Relaxed surfaces of Pt5TlP (P4/mmm)

Miller indices refer to the conventional cell with roughly a = 4.0 Å, c = 7.2 Å. A slab's termination, or an adsorbate's site, needn't be the most stable one. Unless it was free, the lattice is the bulk crystal's, which may come from another functional.

A (001) slab (2 P, 10 Pt and 2 Tl atoms), relaxed in RPBE with the first 7 atoms held:
14
Lattice="4.0274 0 0 0 4.0274 0 0 0 26.7095" pbc="T T F"
Pt 2.014 0 5.983
Pt 0 2.014 5.983
P 0 0 7.281
Pt 2.014 0 8.823
Pt 0 2.014 8.823
Pt 0 0 11.001
Tl 2.014 2.014 11.001
Pt 2.014 0 13.213
Pt 0 2.014 13.213
P 0 0 14.637
Pt 2.014 0 16.063
Pt 0 2.014 16.063
Pt 0 0 18.054
Tl 2.014 2.014 18.694

A (001) slab with C added as an adsorbate (1 C, 8 P, 40 Pt and 8 Tl atoms), relaxed in RPBE with the first 28 atoms held:
57
Lattice="8.0547 0 0 0 8.0547 0 0 0 26.7095" pbc="T T F"
Tl 2.014 2.014 5.522
Tl 6.041 2.014 5.522
Tl 2.014 6.041 5.522
Tl 6.041 6.041 5.522
Pt 0 0 6.161
Pt 4.027 0 6.161
Pt 0 4.027 6.161
Pt 4.027 4.027 6.161
Pt 2.014 0 8.152
Pt 6.041 0 8.152
Pt 0 2.014 8.152
Pt 4.027 2.014 8.152
Pt 2.014 4.027 8.152
Pt 6.041 4.027 8.152
Pt 0 6.041 8.152
Pt 4.027 6.041 8.152
P 0 0 9.579
P 4.027 0 9.579
P 0 4.027 9.579
P 4.027 4.027 9.579
Pt 2.014 0 11.001
Pt 6.041 0 11.001
Pt 0 2.014 11.001
Pt 4.027 2.014 11.001
Pt 2.014 4.027 11.001
Pt 6.041 4.027 11.001
Pt 0 6.041 11.001
Pt 4.027 6.041 11.001
Pt 0.02 0.02 13.23
Pt 4.008 0.02 13.23
Tl 2.014 2.014 13.242
Tl 6.041 2.014 13.197
Pt 0.02 4.008 13.23
Pt 4.008 4.008 13.23
Tl 2.014 6.041 13.197
Tl 6.041 6.041 13.162
Pt 6.041 4.029 15.339
Pt 4.029 6.041 15.339
Pt 8.054 6.041 15.339
Pt 6.041 8.054 15.339
Pt 4.033 2.014 15.483
Pt 8.049 2.014 15.483
Pt 2.014 4.033 15.483
Pt 2.014 8.049 15.483
P 4.058 4.058 16.878
P 8.024 4.058 16.878
P 4.058 8.024 16.878
P 8.024 8.024 16.878
Pt 6.041 0.035 18.195
Pt 6.041 3.993 18.195
Pt 0.035 6.041 18.195
Pt 3.993 6.041 18.195
Pt 2.014 0.052 18.376
Pt 0.052 2.014 18.376
Pt 3.976 2.014 18.376
Pt 2.014 3.976 18.376
C 2.014 2.014 18.943

A (001) slab (8 P, 40 Pt and 8 Tl atoms), relaxed in RPBE with the first 28 atoms held:
56
Lattice="8.0547 0 0 0 8.0547 0 0 0 26.7095" pbc="T T F"
Tl 2.014 2.014 5.522
Tl 6.041 2.014 5.522
Tl 2.014 6.041 5.522
Tl 6.041 6.041 5.522
Pt 0 0 6.161
Pt 4.027 0 6.161
Pt 0 4.027 6.161
Pt 4.027 4.027 6.161
Pt 2.014 0 8.152
Pt 6.041 0 8.152
Pt 0 2.014 8.152
Pt 4.027 2.014 8.152
Pt 2.014 4.027 8.152
Pt 6.041 4.027 8.152
Pt 0 6.041 8.152
Pt 4.027 6.041 8.152
P 0 0 9.579
P 4.027 0 9.579
P 0 4.027 9.579
P 4.027 4.027 9.579
Pt 2.014 0 11.001
Pt 6.041 0 11.001
Pt 0 2.014 11.001
Pt 4.027 2.014 11.001
Pt 2.014 4.027 11.001
Pt 6.041 4.027 11.001
Pt 0 6.041 11.001
Pt 4.027 6.041 11.001
Pt 0.001 0.001 13.208
Pt 4.027 0.001 13.208
Tl 2.014 2.014 13.221
Tl 6.041 2.014 13.219
Pt 0.001 4.027 13.208
Pt 4.027 4.027 13.208
Tl 2.014 6.041 13.219
Tl 6.041 6.041 13.218
Pt 2.014 -0.001 15.39
Pt 6.041 -0.001 15.389
Pt -0.001 2.014 15.39
Pt 4.028 2.014 15.39
Pt 2.014 4.028 15.39
Pt 6.041 4.028 15.389
Pt -0.001 6.041 15.389
Pt 4.028 6.041 15.389
P 0 0 16.931
P 4.027 0 16.931
P 0 4.027 16.931
P 4.027 4.027 16.931
Pt 2.014 0 18.232
Pt 6.041 0 18.231
Pt 0 2.014 18.232
Pt 4.028 2.014 18.232
Pt 2.014 4.028 18.232
Pt 6.041 4.028 18.231
Pt 0 6.041 18.231
Pt 4.028 6.041 18.231

A (001) slab with O added as an adsorbate (1 O, 8 P, 40 Pt and 8 Tl atoms), relaxed in RPBE with the first 28 atoms held:
57
Lattice="8.0547 0 0 0 8.0547 0 0 0 26.7095" pbc="T T F"
Tl 2.014 2.014 5.522
Tl 6.041 2.014 5.522
Tl 2.014 6.041 5.522
Tl 6.041 6.041 5.522
Pt 0 0 6.161
Pt 4.027 0 6.161
Pt 0 4.027 6.161
Pt 4.027 4.027 6.161
Pt 2.014 0 8.152
Pt 6.041 0 8.152
Pt 0 2.014 8.152
Pt 4.027 2.014 8.152
Pt 2.014 4.027 8.152
Pt 6.041 4.027 8.152
Pt 0 6.041 8.152
Pt 4.027 6.041 8.152
P 0 0 9.579
P 4.027 0 9.579
P 0 4.027 9.579
P 4.027 4.027 9.579
Pt 2.014 0 11.001
Pt 6.041 0 11.001
Pt 0 2.014 11.001
Pt 4.027 2.014 11.001
Pt 2.014 4.027 11.001
Pt 6.041 4.027 11.001
Pt 0 6.041 11.001
Pt 4.027 6.041 11.001
Tl 6.086 1.943 13.199
Tl 2.067 1.96 13.216
Pt 4.084 3.949 13.234
Pt 0.059 3.969 13.209
Tl 2.084 5.996 13.199
Tl 6.084 5.998 13.168
Pt 0.078 7.998 13.234
Pt 4.038 8.044 13.268
Pt 6.15 3.895 15.337
Pt 0.133 5.932 15.337
Pt 0.124 1.92 15.382
Pt 2.107 3.903 15.382
Pt 4.155 5.908 15.381
Pt 6.174 7.927 15.381
Pt 4.136 1.956 15.541
Pt 2.072 7.946 15.541
P 4.109 7.973 16.631
P 7.662 4.42 17.035
P 7.732 0.451 17.127
P 3.576 4.35 17.127
Pt 5.634 4.429 18.195
Pt 7.653 6.448 18.195
Pt 5.643 0.43 18.273
Pt 7.633 2.457 18.271
Pt 1.57 4.449 18.271
Pt 3.597 6.439 18.273
Pt 1.604 0.338 18.376
Pt 3.689 2.424 18.376
O 2.626 1.401 19.688

A (001) slab with O added as an adsorbate (1 O, 8 P, 40 Pt and 8 Tl atoms), relaxed in RPBE with the first 28 atoms held:
57
Lattice="8.0547 0 0 0 8.0547 0 0 0 26.7095" pbc="T T F"
Pt 2.014 0 5.983
Pt 6.041 0 5.983
Pt 0 2.014 5.983
Pt 4.027 2.014 5.983
Pt 2.014 4.027 5.983
Pt 6.041 4.027 5.983
Pt 0 6.041 5.983
Pt 4.027 6.041 5.983
P 0 0 7.281
P 4.027 0 7.281
P 0 4.027 7.281
P 4.027 4.027 7.281
Pt 2.014 0 8.823
Pt 6.041 0 8.823
Pt 0 2.014 8.823
Pt 4.027 2.014 8.823
Pt 2.014 4.027 8.823
Pt 6.041 4.027 8.823
Pt 0 6.041 8.823
Pt 4.027 6.041 8.823
Pt 0 0 11.001
Pt 4.027 0 11.001
Tl 2.014 2.014 11.001
Tl 6.041 2.014 11.001
Pt 0 4.027 11.001
Pt 4.027 4.027 11.001
Tl 2.014 6.041 11.001
Tl 6.041 6.041 11.001
Pt 1.833 0.028 13.244
Pt 6.219 0.027 13.242
Pt 4.027 1.885 13.181
Pt 8.054 2.214 13.244
Pt 2.185 4.058 13.23
Pt 5.867 4.059 13.231
Pt 0 5.908 13.196
Pt 4.026 6.274 13.269
P 4.022 0.11 14.705
P 8.052 0.19 14.713
P 8.049 4.078 14.669
P 4.025 4.218 14.69
Pt 4.023 2.255 15.992
Pt 8.051 6.295 15.999
Pt 2.097 0.17 16.102
Pt 5.95 0.169 16.098
Pt 1.917 4.186 16.074
Pt 6.128 4.186 16.077
Pt 4.024 6.121 16.137
Pt 8.05 2.085 16.173
Pt 4.021 4.108 18.035
Pt 4.026 0.373 18.089
Pt 8.051 4.376 18.053
Pt 8.049 7.996 18.06
Tl 2.145 6.269 18.753
Tl 5.9 6.266 18.755
Tl 6.098 2.341 18.949
Tl 1.953 2.342 18.953
O 0.002 1.267 19.643

A (001) slab (8 P, 40 Pt and 8 Tl atoms), relaxed in RPBE with the first 28 atoms held:
56
Lattice="8.0547 0 0 0 8.0547 0 0 0 26.7095" pbc="T T F"
Tl 2.014 2.014 5.522
Tl 6.041 2.014 5.522
Tl 2.014 6.041 5.522
Tl 6.041 6.041 5.522
Pt 0 0 6.161
Pt 4.027 0 6.161
Pt 0 4.027 6.161
Pt 4.027 4.027 6.161
Pt 2.014 0 8.152
Pt 6.041 0 8.152
Pt 0 2.014 8.152
Pt 4.027 2.014 8.152
Pt 2.014 4.027 8.152
Pt 6.041 4.027 8.152
Pt 0 6.041 8.152
Pt 4.027 6.041 8.152
P 0 0 9.579
P 4.027 0 9.579
P 0 4.027 9.579
P 4.027 4.027 9.579
Pt 2.014 0 11.001
Pt 6.041 0 11.001
Pt 0 2.014 11.001
Pt 4.027 2.014 11.001
Pt 2.014 4.027 11.001
Pt 6.041 4.027 11.001
Pt 0 6.041 11.001
Pt 4.027 6.041 11.001
Tl 2.082 1.945 13.19
Tl 6.112 1.943 13.189
Pt 0.064 3.963 13.245
Pt 4.093 3.957 13.245
Tl 2.084 5.97 13.189
Tl 6.11 5.972 13.186
Pt 0.071 7.989 13.245
Pt 4.092 7.99 13.248
Pt 0.143 1.916 15.387
Pt 4.173 1.911 15.388
Pt 2.112 3.884 15.387
Pt 6.138 3.886 15.387
Pt 0.141 5.944 15.387
Pt 4.171 5.941 15.383
Pt 2.116 7.909 15.388
Pt 6.141 7.911 15.383
P 3.431 0.597 17.147
P 7.453 0.595 17.143
P 3.433 4.629 17.143
P 7.454 4.628 17.145
Pt 1.406 0.592 18.261
Pt 5.436 0.592 18.269
Pt 3.435 2.621 18.261
Pt 7.462 2.618 18.26
Pt 1.409 4.62 18.26
Pt 5.436 4.62 18.27
Pt 3.435 6.647 18.269
Pt 7.462 6.646 18.27

A (001) slab (8 P, 40 Pt and 8 Tl atoms), relaxed in RPBE with the first 28 atoms held:
56
Lattice="8.0547 0 0 0 8.0547 0 0 0 26.7095" pbc="T T F"
Pt 2.014 0 5.983
Pt 6.041 0 5.983
Pt 0 2.014 5.983
Pt 4.027 2.014 5.983
Pt 2.014 4.027 5.983
Pt 6.041 4.027 5.983
Pt 0 6.041 5.983
Pt 4.027 6.041 5.983
P 0 0 7.281
P 4.027 0 7.281
P 0 4.027 7.281
P 4.027 4.027 7.281
Pt 2.014 0 8.823
Pt 6.041 0 8.823
Pt 0 2.014 8.823
Pt 4.027 2.014 8.823
Pt 2.014 4.027 8.823
Pt 6.041 4.027 8.823
Pt 0 6.041 8.823
Pt 4.027 6.041 8.823
Pt 0 0 11.001
Pt 4.027 0 11.001
Tl 2.014 2.014 11.001
Tl 6.041 2.014 11.001
Pt 0 4.027 11.001
Pt 4.027 4.027 11.001
Tl 2.014 6.041 11.001
Tl 6.041 6.041 11.001
Pt 1.864 0.002 13.222
Pt 6.19 0.002 13.222
Pt 4.027 1.866 13.226
Pt -0.001 2.165 13.221
Pt 2.163 4.03 13.222
Pt 5.891 4.03 13.222
Pt -0.001 5.894 13.225
Pt 4.027 6.192 13.222
P 0 4.025 14.668
P 4.027 4.024 14.669
P 0 8.05 14.669
P 4.028 8.053 14.669
Pt 0 1.927 16.065
Pt 4.028 2.095 16.073
Pt 1.931 4.024 16.066
Pt 6.124 4.024 16.067
Pt 4.028 5.956 16.067
Pt 0 6.121 16.071
Pt 2.097 8.052 16.067
Pt 5.958 8.053 16.068
Pt 0.001 0 18.076
Pt 0.001 4.019 18.075
Pt 4.028 4.031 18.078
Pt 4.027 8.05 18.076
Tl 2.018 2.013 18.698
Tl 6.038 2.012 18.697
Tl 2.01 6.04 18.697
Tl 6.046 6.04 18.696
